Relaxed structures: P42/mnm RuO2(101) on R-3m Ti5Al2C3(0001)

2 cells of RuO2(101) on 6 of Ti5Al2C3(0001), with [10-1] along [10-10]; the film is strained by +2.8% and −2.6% in the plane and −0.3% along its normal. The learned potential PET-MAD placed the film on the substrate, for up to three pairs of terminations. DFT then relaxed up to 6 Å on each side of the interface, with the rest of the substrate held and the rest of the film rigid, and the same atoms of each slab alone.

The interface (12 Al, 18 C, 40 O, 20 Ru and 30 Ti atoms), relaxed in r2SCAN+rVV10:
120
Lattice="0 5.3017 0 -9.1828 0 0 0 0 40.32" pbc="T T F"
Al -7.647 0.882 6.744
Al -4.586 0.882 6.744
Al -1.525 0.882 6.744
Al -9.177 3.533 6.744
Al -6.116 3.533 6.744
Al -3.055 3.533 6.744
Ti -9.182 -0.001 8.973
Ti -6.121 -0.001 8.973
Ti -3.06 -0.001 8.973
Ti -7.652 2.65 8.973
Ti -4.59 2.65 8.973
Ti -1.53 2.65 8.973
C -9.182 1.766 10.134
C -6.121 1.766 10.134
C -3.06 1.766 10.134
C -7.651 4.417 10.134
C -4.59 4.417 10.134
C -1.53 4.417 10.134
Ti -7.652 0.883 11.277
Ti -4.591 0.883 11.277
Ti -1.53 0.883 11.277
Ti -6.121 3.534 11.277
Ti -3.06 3.534 11.277
Ti 0.001 3.534 11.277
Al -6.122 0 13.526
Al -3.061 0 13.526
Al 0 0 13.526
Al -7.652 2.651 13.526
Al -4.591 2.651 13.526
Al -1.53 2.651 13.526
Ti -7.652 0.884 15.809
Ti -4.591 0.884 15.809
Ti -1.53 0.884 15.809
Ti -6.122 3.534 15.809
Ti -3.061 3.534 15.809
Ti 0 3.534 15.809
C -6.127 1.774 16.87
C -3.05 1.765 16.887
C -0.008 1.762 16.902
C -7.664 4.416 16.887
C -4.587 4.425 16.87
C -1.523 4.413 16.902
Ti -6.142 0.016 18.165
Ti -3.034 0.003 18.179
Ti -1.513 2.632 18.245
Ti -7.679 2.654 18.178
Ti -4.572 2.667 18.165
Ti -0.018 5.283 18.245
C -7.637 0.884 19.435
C -4.601 0.912 19.38
C -3.077 3.534 19.436
C -6.113 3.563 19.381
C -1.518 0.844 19.544
C -0.013 3.495 19.544
Ti -6.111 1.857 20.503
Ti -4.603 4.508 20.504
Ti -3.089 1.705 20.583
Ti -7.624 4.356 20.583
Ti -9.026 1.689 20.707
Ti -1.688 4.339 20.707
O -7.424 2.551 21.799
O -3.29 5.202 21.799
O -8.212 0.096 22.075
O -2.503 2.747 22.076
Ru -6.424 0.79 22.715
Ru -4.291 3.44 22.716
Ru -1.816 0.957 22.791
Ru -8.899 3.607 22.79
O -4.992 1.83 23.479
O -5.723 4.481 23.479
O -0.416 1.957 23.568
O -1.116 4.608 23.568
O -7.349 0.757 24.638
O -2.757 0.751 24.603
O -7.958 3.402 24.604
O -3.365 3.407 24.638
Ru -8.784 1.783 25.332
Ru -4.21 1.776 25.312
Ru -6.504 4.427 25.312
Ru -1.931 4.434 25.332
O -5.046 0.145 26.074
O -0.466 0.162 26.089
O -5.669 2.796 26.075
O -1.065 2.814 26.09
O -7.966 1.629 27.136
O -3.377 1.63 27.119
O -7.338 4.281 27.119
O -2.748 4.28 27.136
Ru -6.505 2.646 27.866
Ru -1.914 2.646 27.866
Ru -8.801 5.298 27.865
Ru -4.209 5.298 27.865
O -5.689 1.019 28.609
O -1.097 1.019 28.609
O -5.025 3.668 28.609
O -0.433 3.668 28.609
O -7.337 2.484 29.647
O -2.746 2.484 29.647
O -7.971 5.135 29.647
O -3.38 5.135 29.647
Ru -6.528 0.858 30.408
Ru -1.937 0.858 30.408
Ru -8.779 3.509 30.408
Ru -4.188 3.509 30.408
O -5.043 1.878 31.131
O -0.451 1.878 31.131
O -5.671 4.532 31.13
O -1.08 4.532 31.13
O -7.378 0.71 32.194
O -2.787 0.71 32.194
O -7.928 3.361 32.191
O -3.336 3.361 32.191
Ru -8.908 1.705 32.903
Ru -4.316 1.705 32.903
Ru -6.397 4.356 32.901
Ru -1.805 4.356 32.901
O -5.123 0.196 33.617
O -0.532 0.196 33.617
O -5.59 2.849 33.614
O -0.999 2.849 33.614

The strained slab of P42/mnm RuO2(101) alone (40 O and 20 Ru atoms), relaxed in r2SCAN+rVV10:
60
Lattice="0 5.3017 0 -9.1828 0 0 0 0 25.6" pbc="T T F"
O -7.43 2.496 7.059
O -2.839 2.496 7.058
O -7.877 5.147 7.059
O -3.286 5.147 7.058
Ru -6.616 0.995 7.772
Ru -2.024 0.995 7.772
Ru -8.693 3.646 7.772
Ru -4.101 3.646 7.772
O -5.087 1.981 8.484
O -0.495 1.98 8.484
O -5.631 4.631 8.483
O -1.039 4.631 8.484
O -7.356 0.758 9.531
O -2.764 0.758 9.531
O -7.952 3.409 9.531
O -3.36 3.409 9.531
Ru -8.817 1.795 10.259
Ru -4.225 1.795 10.259
Ru -6.491 4.446 10.259
Ru -1.9 4.446 10.259
O -5.051 0.167 11.021
O -0.459 0.167 11.021
O -5.666 2.818 11.021
O -1.075 2.818 11.021
O -7.963 1.631 12.053
O -3.372 1.631 12.053
O -7.345 4.282 12.053
O -2.754 4.282 12.053
Ru -8.802 0 12.801
Ru -4.21 0 12.801
Ru -6.506 2.65 12.802
Ru -1.915 2.65 12.802
O -5.69 1.023 13.545
O -1.098 1.023 13.545
O -5.026 3.672 13.545
O -0.435 3.672 13.545
O -7.338 2.488 14.583
O -2.747 2.488 14.583
O -7.972 5.139 14.583
O -3.381 5.139 14.583
Ru -6.529 0.862 15.344
Ru -1.938 0.862 15.344
Ru -8.78 3.513 15.344
Ru -4.189 3.513 15.344
O -5.044 1.882 16.067
O -0.452 1.882 16.067
O -5.672 4.536 16.066
O -1.081 4.536 16.066
O -7.379 0.714 17.13
O -2.788 0.714 17.13
O -7.929 3.365 17.127
O -3.337 3.365 17.127
Ru -8.909 1.709 17.839
Ru -4.317 1.709 17.839
Ru -6.398 4.361 17.837
Ru -1.806 4.361 17.837
O -5.591 2.853 18.55
O -1 2.853 18.55
O -5.125 0.2 18.553
O -0.533 0.2 18.553
